Relaxed structures from a DFT study of a free-standing (100) film of 6 cation layers cut from β (C2/m) Ga2O3; indexed on a 12.2 × 3.0 × 5.8 Å cell, 2×1 cell, with 2 × (O replaced by NH) on each face per 35 Å² cell

They can include metastable forms, forms that only their symmetry keeps from distorting, and reference structures, such as a clean host or a free molecule. Many lattices were held, and may come from another functional. Learned potentials proposed many of the starting structures, and made any amorphous part.

A film (24 Ga, 4 H, 4 N and 32 O atoms), relaxed in r2SCAN+rVV10:
64
Lattice="6.0842 0 0 0 5.8131 0 0 0 32.2" pbc="T T F"
H 1.518 1.325 6.983
H 4.56 4.458 6.994
N 1.518 1.605 7.964
N 4.56 4.179 7.976
O 4.56 1.603 8.111
O 1.518 4.179 8.13
Ga 3.039 2.89 8.348
Ga 6.081 2.89 8.348
Ga 1.518 5.796 9.025
Ga 4.56 5.809 9.025
O 3.039 0.002 10.099
O 6.081 0.002 10.099
O 3.039 2.87 10.252
O 6.081 2.87 10.252
Ga 1.518 2.905 11.294
Ga 4.56 2.889 11.294
Ga 3.04 5.715 12.032
Ga 6.081 5.715 12.032
O 1.518 1.29 12.217
O 4.56 1.282 12.221
O 1.518 4.509 12.166
O 4.56 4.502 12.157
O 3.04 0.121 14.049
O 6.081 0.121 14.049
O 3.04 2.721 14.121
O 6.081 2.721 14.121
Ga 1.519 1.503 14.222
Ga 4.561 1.502 14.225
Ga 3.04 4.331 15.007
Ga 6.082 4.331 15.007
O 1.519 4.369 16.046
O 4.561 4.369 16.048
O 1.519 1.387 16.153
O 4.561 1.387 16.155
Ga 3.04 1.426 17.194
Ga 6.083 1.426 17.194
Ga 1.52 4.255 17.975
Ga 4.562 4.254 17.979
O 3.04 3.035 18.08
O 6.083 3.035 18.08
O 3.041 5.636 18.151
O 6.084 5.636 18.152
O 4.563 1.246 20.034
O 1.521 1.253 20.043
O 1.52 4.474 19.98
O 4.562 4.466 19.983
Ga 0.001 0.041 20.168
Ga 3.041 0.041 20.168
Ga 1.521 2.866 20.906
Ga 4.563 2.851 20.905
O 0 2.884 21.948
O 3.042 2.883 21.948
O 0 5.751 22.101
O 3.042 5.751 22.101
Ga 1.521 5.757 23.175
Ga 4.563 5.769 23.175
Ga 0 2.863 23.852
Ga 3.042 2.863 23.852
O 4.563 1.573 24.07
O 1.521 4.149 24.089
N 1.521 1.573 24.224
N 4.563 4.147 24.236
H 1.521 1.295 25.205
H 4.563 4.427 25.217

A film (24 Ga, 4 H, 4 N and 32 O atoms), relaxed in r2SCAN+rVV10:
64
Lattice="6.0842 0 0 0 5.8131 0 0 0 32.2" pbc="T T F"
H 1.523 1.348 6.985
H 4.565 1.348 6.985
N 1.523 1.624 7.967
N 4.565 1.624 7.967
O 1.523 4.196 8.129
O 4.565 4.196 8.129
Ga 0.002 2.917 8.349
Ga 3.044 2.917 8.349
Ga 1.523 0.014 9.022
Ga 4.565 0.013 9.022
O 0.002 0.009 10.097
O 3.044 0.009 10.097
O 0.001 2.849 10.251
O 3.043 2.849 10.251
Ga 1.522 2.902 11.292
Ga 4.564 2.902 11.292
Ga 0.001 5.721 12.03
Ga 3.044 5.721 12.03
O 1.522 1.29 12.22
O 4.565 1.29 12.22
O 1.522 4.511 12.156
O 4.565 4.511 12.156
O 0.001 0.125 14.048
O 3.044 0.125 14.048
O 0.001 2.726 14.121
O 3.043 2.726 14.121
Ga 1.522 1.507 14.223
Ga 4.564 1.507 14.223
Ga 0.001 4.336 15.006
Ga 3.044 4.336 15.006
O 1.522 4.375 16.045
O 4.564 4.375 16.047
O 1.522 1.393 16.153
O 4.564 1.393 16.153
Ga 0.001 1.431 17.193
Ga 3.043 1.431 17.193
Ga 1.522 4.26 17.974
Ga 4.564 4.259 17.978
O 0.001 3.041 18.079
O 3.042 3.041 18.079
O 0.001 5.641 18.15
O 3.042 5.641 18.15
O 1.521 1.26 20.041
O 4.563 1.253 20.032
O 1.521 4.481 19.978
O 4.564 4.473 19.982
Ga 0.001 0.047 20.166
Ga 3.042 0.047 20.166
Ga 1.521 2.873 20.904
Ga 4.563 2.858 20.904
O 0 2.892 21.946
O 3.042 2.892 21.946
O 3.042 5.761 22.099
O 6.084 5.761 22.099
Ga 1.521 5.766 23.173
Ga 4.563 5.778 23.174
Ga -0.001 2.872 23.85
Ga 3.041 2.872 23.85
O 4.563 1.583 24.069
O 1.521 4.158 24.087
N 1.521 1.582 24.222
N 4.563 4.157 24.234
H 1.521 1.304 25.203
H 4.563 4.437 25.215
